Relaxed crystal structures

LiSb3O4Br2 (Amm2), relaxed in r2SCAN:
{"group": "Amm2", "cell": {"a": 5.343, "b": 5.354, "c": 12.329}, "sites": [["Li", "2a", 0, 0, 0], ["Sb", "2a", 0, 0, 0.349], ["Sb", "2b", 0.5, 0, 0.5258], ["Sb", "2b", 0.5, 0, 0.8505], ["O", "8f", 0.2562, 0.243, 0.4358], ["Br", "2a", 0, 0, 0.6924], ["Br", "2b", 0.5, 0, 0.181]]}

KSc2SbSe2 (P-3m1), relaxed in r2SCAN:
{"group": "P-3m1", "cell": {"a": 4.058, "c": 10.983}, "sites": [["Sb", "1a", 0, 0, 0], ["Sc", "2d", "1/3", "2/3", 0.1627], ["Se", "2d", "1/3", "2/3", 0.7081], ["K", "1b", 0, 0, 0.5]]}

Y3SbSe3 (Pm-3m), relaxed in r2SCAN:
{"group": "Pm-3m", "cell": {"a": 5.881}, "sites": [["Sb", "1a", 0, 0, 0], ["Y", "3d", 0.5, 0, 0], ["Se", "3c", 0, 0.5, 0.5]]}

KY2SbSe2 (P-3m1), relaxed in r2SCAN:
{"group": "P-3m1", "cell": {"a": 4.276, "c": 11.199}, "sites": [["Sb", "1a", 0, 0, 0], ["Y", "2d", "1/3", "2/3", 0.1667], ["Se", "2d", "1/3", "2/3", 0.6982], ["K", "1b", 0, 0, 0.5]]}

RbY2SbSe2 (P-3m1), relaxed in r2SCAN:
{"group": "P-3m1", "cell": {"a": 4.292, "c": 11.541}, "sites": [["Sb", "1a", 0, 0, 0], ["Y", "2d", "1/3", "2/3", 0.1614], ["Se", "2d", "1/3", "2/3", 0.7082], ["Rb", "1b", 0, 0, 0.5]]}

Ca4SbPO (I4mm), relaxed in r2SCAN:
{"group": "I4mm", "cell": {"a": 4.566, "c": 16.023}, "sites": [["O", "2a", 0, 0, 0], ["Ca", "4b", 0, 0.5, 0.0127], ["Ca", "2a", 0, 0, 0.2061], ["Ca", "2a", 0, 0, 0.8555], ["Sb", "2a", 0, 0, 0.6589], ["P", "2a", 0, 0, 0.3864]]}

Be3Sb2 (Ia-3), relaxed in r2SCAN:
{"group": "Ia-3", "cell": {"a": 11.519}, "sites": [["Be", "48e", 0.3774, 0.1258, 0.3722], ["Sb", "8b", 0.25, 0.25, 0.25], ["Sb", "24d", 1.0006, 0, 0.25]]}

Ca5SiSb2 (R-3m), relaxed in r2SCAN:
{"group": "R-3m", "cell": {"a": 5.072, "c": 35.358}, "sites": [["Si", "3a", 0, 0, 0], ["Ca", "3b", 0, 0, 0.5], ["Ca", "6c", 0, 0, 0.0903], ["Ca", "6c", 0, 0, 0.3055], ["Sb", "6c", 0, 0, 0.2149]]}

Ca7Si2Sb2 (R-3m), relaxed in r2SCAN:
{"group": "R-3m", "cell": {"a": 5.071, "c": 47.713}, "sites": [["Ca", "3a", 0, 0, 0], ["Ca", "6c", 0, 0, 0.1454], ["Ca", "6c", 0, 0, 0.277], ["Ca", "6c", 0, 0, 0.4363], ["Si", "6c", 0, 0, 0.2101], ["Sb", "6c", 0, 0, 0.3691]]}

Ca9Si3Sb2 (P-3m1), relaxed in r2SCAN:
{"group": "P-3m1", "cell": {"a": 5.069, "c": 20.043}, "sites": [["Ca", "1a", 0, 0, 0], ["Ca", "2c", 0, 0, 0.3458], ["Ca", "2d", "1/3", "2/3", 0.2453], ["Ca", "2d", "1/3", "2/3", 0.5517], ["Ca", "2d", "1/3", "2/3", 0.8656], ["Si", "1b", 0, 0, 0.5], ["Si", "2d", "1/3", "2/3", 0.7065], ["Sb", "2d", "1/3", "2/3", 0.0851]]}

Ca9Si3Sb2 (Pnma), relaxed in r2SCAN:
{"group": "Pnma", "cell": {"a": 7.626, "b": 24.766, "c": 9.085}, "sites": [["Ca", "4c", 0.1865, 0.25, 0.0487], ["Ca", "8d", 0.1509, 0.0448, 0.09], ["Ca", "8d", 0.1727, 0.662, 0.0803], ["Ca", "8d", 0.0203, 0.0496, 0.6775], ["Ca", "8d", 0.0005, 0.6551, 0.6981], ["Si", "4c", 0.2929, 0.25, 0.3628], ["Si", "8d", 0.2537, 0.0536, 0.4078], ["Sb", "8d", 0.2536, 0.6413, 0.4067]]}

Ca9Si3Sb2 (I-4m2), relaxed in r2SCAN:
{"group": "I-4m2", "cell": {"a": 5.105, "c": 36.417}, "sites": [["Ca", "2a", 0, 0, 0], ["Ca", "4e", 0, 0, 0.1048], ["Ca", "4e", 0, 0, 0.2021], ["Ca", "4e", 0, 0, 0.3001], ["Ca", "4e", 0, 0, 0.399], ["Sb", "4f", 0, 0.5, 0.0533], ["Si", "2c", 0, 0.5, 0.25], ["Si", "4f", 0, 0.5, 0.6519]]}
